Relaxed structures: Cmcm InI(111) on Fm-3m LiF(100)

2 cells of InI(111) on 12 of LiF(100), with [11-2] along [011]; the film is strained by +4.6% and +2.1% in the plane and −1.2% along its normal. The learned potential PET-MAD placed the film on the substrate, for up to three pairs of terminations. DFT then relaxed up to 6 Å on each side of the interface, with the rest of the substrate held and the rest of the film rigid, and the same atoms of each slab alone.

The interface (108 F, 28 I, 28 In and 108 Li atoms), relaxed in r2SCAN+rVV10:
272
Lattice="8.4139 0 0 0 11.2186 0 0 0 53.76" pbc="T T F"
F 1.407 1.402 7.421
F 4.212 1.402 7.421
F 7.016 1.402 7.421
F 1.407 4.207 7.421
F 4.212 4.207 7.421
F 7.016 4.207 7.421
F 1.407 7.011 7.421
F 4.212 7.011 7.421
F 7.016 7.011 7.421
F 1.407 9.816 7.421
F 4.212 9.816 7.421
F 7.016 9.816 7.421
Li 0.002 2.803 7.504
Li 2.806 2.803 7.504
Li 5.611 2.803 7.504
Li 0.002 5.607 7.504
Li 2.806 5.607 7.504
Li 5.611 5.607 7.504
Li 0.002 8.412 7.504
Li 2.806 8.412 7.504
Li 5.611 8.412 7.504
Li 0.002 11.217 7.504
Li 2.806 11.217 7.504
Li 5.611 11.217 7.504
F 0.003 0 9.448
F 2.807 0 9.448
F 5.612 0 9.448
Li 1.407 1.404 9.437
Li 4.211 1.404 9.437
Li 7.016 1.404 9.437
F 0.003 2.804 9.448
F 2.807 2.804 9.448
F 5.612 2.804 9.448
Li 1.407 4.209 9.437
Li 4.211 4.209 9.437
Li 7.016 4.209 9.437
F 0.003 5.609 9.448
F 2.807 5.609 9.448
F 5.612 5.609 9.448
Li 1.407 7.013 9.437
Li 4.211 7.013 9.437
Li 7.016 7.013 9.437
F 0.003 8.413 9.448
F 2.807 8.413 9.448
F 5.612 8.413 9.448
Li 1.407 9.818 9.437
Li 4.211 9.818 9.437
Li 7.016 9.818 9.437
Li 0 0 11.437
Li 2.805 0 11.437
Li 5.609 0 11.437
F 1.402 1.402 11.437
F 4.207 1.402 11.437
F 7.012 1.402 11.437
Li 0 2.805 11.437
Li 2.805 2.805 11.437
Li 5.609 2.805 11.437
F 1.402 4.207 11.437
F 4.207 4.207 11.437
F 7.012 4.207 11.437
Li 0 5.609 11.437
Li 2.805 5.609 11.437
Li 5.609 5.609 11.437
F 1.402 7.012 11.437
F 4.207 7.012 11.437
F 7.012 7.012 11.437
Li 0 8.414 11.437
Li 2.805 8.414 11.437
Li 5.609 8.414 11.437
F 1.402 9.816 11.437
F 4.207 9.816 11.437
F 7.012 9.816 11.437
F 0 0 13.42
F 2.805 0 13.42
F 5.609 0 13.42
Li 1.402 1.402 13.42
Li 4.207 1.402 13.42
Li 7.012 1.402 13.42
F 0 2.805 13.42
F 2.805 2.805 13.42
F 5.609 2.805 13.42
Li 1.402 4.207 13.42
Li 4.207 4.207 13.42
Li 7.012 4.207 13.42
F 0 5.609 13.42
F 2.805 5.609 13.42
F 5.609 5.609 13.42
Li 1.402 7.012 13.42
Li 4.207 7.012 13.42
Li 7.012 7.012 13.42
F 0 8.414 13.42
F 2.805 8.414 13.42
F 5.609 8.414 13.42
Li 1.402 9.816 13.42
Li 4.207 9.816 13.42
Li 7.012 9.816 13.42
Li 0 0 15.403
Li 2.805 0 15.403
Li 5.609 0 15.403
F 1.402 1.402 15.403
F 4.207 1.402 15.403
F 7.012 1.402 15.403
Li 0 2.805 15.403
Li 2.805 2.805 15.403
Li 5.609 2.805 15.403
F 1.402 4.207 15.403
F 4.207 4.207 15.403
F 7.012 4.207 15.403
Li 0 5.609 15.403
Li 2.805 5.609 15.403
Li 5.609 5.609 15.403
F 1.402 7.012 15.403
F 4.207 7.012 15.403
F 7.012 7.012 15.403
Li 0 8.414 15.403
Li 2.805 8.414 15.403
Li 5.609 8.414 15.403
F 1.402 9.816 15.403
F 4.207 9.816 15.403
F 7.012 9.816 15.403
F 0 0 17.387
F 2.805 0 17.387
F 5.609 0 17.387
Li 1.402 1.402 17.387
Li 4.207 1.402 17.387
Li 7.012 1.402 17.387
F 0 2.805 17.387
F 2.805 2.805 17.387
F 5.609 2.805 17.387
Li 1.402 4.207 17.387
Li 4.207 4.207 17.387
Li 7.012 4.207 17.387
F 0 5.609 17.387
F 2.805 5.609 17.387
F 5.609 5.609 17.387
Li 1.402 7.012 17.387
Li 4.207 7.012 17.387
Li 7.012 7.012 17.387
F 0 8.414 17.387
F 2.805 8.414 17.387
F 5.609 8.414 17.387
Li 1.402 9.816 17.387
Li 4.207 9.816 17.387
Li 7.012 9.816 17.387
Li 2.8 0.002 19.374
Li 5.61 0 19.374
Li 8.412 -0.001 19.377
F 1.398 1.401 19.376
F 4.207 1.401 19.374
F 7.013 1.401 19.375
Li 2.8 2.8 19.378
Li 5.607 2.804 19.374
Li 8.412 2.803 19.376
F 1.399 4.207 19.379
F 4.207 4.207 19.376
F 7.014 4.207 19.38
Li 2.803 5.61 19.372
Li 5.613 5.61 19.377
Li 8.411 5.609 19.376
F 1.398 7.01 19.375
F 4.209 7.01 19.372
F 7.016 7.01 19.378
Li 2.802 8.411 19.371
Li 5.613 8.409 19.377
Li 8.411 8.413 19.378
F 1.398 9.816 19.379
F 4.208 9.816 19.375
F 7.014 9.815 19.381
F 2.797 8.402 21.345
Li 4.21 9.818 21.35
F 2.796 0.004 21.358
F 5.615 0.006 21.361
F 8.41 0.005 21.379
Li 1.401 1.399 21.385
Li 4.202 1.399 21.372
Li 7.006 1.398 21.363
F 2.8 2.798 21.357
F 5.611 2.798 21.356
F 8.408 2.792 21.371
Li 1.399 4.207 21.372
Li 4.204 4.205 21.36
Li 7.013 4.209 21.381
F 0.002 5.615 21.381
F 2.802 5.619 21.355
F 5.613 5.611 21.362
Li 1.392 7.009 21.363
Li 4.215 7.008 21.365
Li 7.018 7.009 21.393
F 0.004 8.408 21.383
F 5.617 8.403 21.358
Li 1.397 9.816 21.376
Li 7.012 9.812 21.386
Li 0.018 2.826 23.319
Li 2.809 2.808 23.331
Li 5.575 2.825 23.298
F 1.418 4.197 23.33
F 4.203 4.212 23.332
Li 2.813 5.581 23.292
Li 5.608 5.599 23.323
Li 2.817 8.439 23.26
Li 5.608 8.418 23.325
F 4.199 9.796 23.282
Li 0.009 11.191 23.339
Li 2.814 11.212 23.329
Li 5.58 11.193 23.333
F 1.397 1.398 23.422
F 4.201 1.409 23.361
F 6.994 1.401 23.442
F 6.998 4.19 23.362
Li 8.408 5.596 23.389
F 1.423 7.021 23.439
F 4.21 7.007 23.382
F 7.005 7.009 23.412
Li 8.404 8.421 23.379
F 1.415 9.816 23.367
F 7.006 9.818 23.374
In 6.93 1.669 26.334
In 2.555 7.285 26.305
I 4.489 10.683 26.447
I 0.215 5.052 26.455
I 4.498 3.813 26.938
I 0.25 9.454 26.939
In 1.944 1.141 27.229
In 6.08 6.73 27.235
In 5.514 9.579 29.34
In 1.3 3.963 29.378
I 2.911 7.073 29.55
I 7.139 1.468 29.593
I 2.964 0.269 30.207
I 7.165 5.882 30.209
In 4.653 3.422 30.295
In 0.439 9.027 30.318
In 8.198 0.415 32.667
In 3.991 6.025 32.667
I 1.446 3.642 32.802
I 5.653 9.251 32.802
I 5.732 2.418 33.457
I 1.525 8.027 33.457
In 3.189 0.04 33.579
In 7.396 5.649 33.579
In 2.532 2.58 35.893
In 6.739 8.19 35.893
I 8.402 0.198 36.029
I 4.195 5.807 36.029
I 0.067 4.583 36.683
I 4.274 10.193 36.683
In 5.938 2.205 36.806
In 1.731 7.814 36.806
In 5.281 4.745 39.12
In 1.074 10.355 39.12
I 2.737 2.363 39.255
I 6.944 7.972 39.255
I 7.022 1.139 39.91
I 2.816 6.748 39.91
In 0.272 4.37 40.033
In 4.479 9.979 40.033
In 3.888 1.278 42.384
In 8.095 6.887 42.384
I 5.476 4.416 42.505
I 1.27 10.025 42.505
I 1.334 3.197 43.185
I 5.541 8.807 43.185
In 7.186 0.726 43.446
In 2.979 6.336 43.446
In 6.534 3.599 45.452
In 2.326 9.208 45.452
I 4.021 0.869 45.695
I 8.228 6.479 45.695
In 1.66 2.995 46.404
I 4.04 5.322 46.361
In 5.867 8.605 46.404
I 8.246 10.931 46.361

The strained slab of Cmcm InI(111) alone (28 I and 28 In atoms), relaxed in r2SCAN+rVV10:
56
Lattice="8.4139 0 0 0 11.2186 0 0 0 33.6" pbc="T T F"
In 6.803 1.752 6.748
In 2.597 7.359 6.747
I 0.225 5.042 6.796
I 4.429 10.653 6.795
I 4.454 3.896 7.467
I 0.249 9.505 7.462
In 1.926 1.144 7.714
In 6.134 6.753 7.712
In 1.296 4.024 9.703
In 5.504 9.634 9.699
I 7.125 1.549 9.972
I 2.919 7.156 9.972
I 2.982 0.316 10.651
I 7.187 5.927 10.652
In 4.58 3.462 10.779
In 0.373 9.071 10.778
In 8.179 0.366 13.116
In 3.972 5.976 13.116
I 1.428 3.593 13.251
I 5.635 9.202 13.251
I 5.714 2.369 13.905
I 1.507 7.978 13.905
In 7.377 5.6 14.028
In 3.171 11.209 14.028
In 2.514 2.532 16.342
In 6.721 8.141 16.342
I 8.383 0.149 16.478
I 4.176 5.758 16.478
I 0.048 4.534 17.132
I 4.255 10.144 17.132
In 5.919 2.156 17.255
In 1.712 7.765 17.255
In 5.263 4.697 19.569
In 1.056 10.306 19.569
I 2.718 2.314 19.704
I 6.925 7.923 19.704
I 7.004 1.09 20.359
I 2.797 6.699 20.359
In 0.254 4.321 20.482
In 4.461 9.93 20.482
In 3.87 1.229 22.833
In 8.076 6.838 22.833
I 5.458 4.367 22.954
I 1.251 9.976 22.954
I 1.315 3.148 23.634
I 5.522 8.758 23.634
In 7.167 0.677 23.895
In 2.96 6.287 23.895
In 6.515 3.55 25.901
In 2.308 9.159 25.901
I 4.002 0.821 26.144
I 8.209 6.43 26.144
I 4.021 5.273 26.809
I 8.228 10.882 26.809
In 1.641 2.947 26.853
In 5.848 8.556 26.853
